Relaxed crystal structures

Zr8N5 (R-3m), relaxed in r2SCAN:
{"group": "R-3m", "cell": {"a": 6.512, "c": 15.888}, "sites": [["Zr", "6c", 0, 0, 0.2439], ["Zr", "18h", 0.502, 0.498, 0.2475], ["N", "3a", 0, 0, 0], ["N", "3b", 0, 0, 0.5], ["N", "9d", 0.5, 0, 0.5]]}
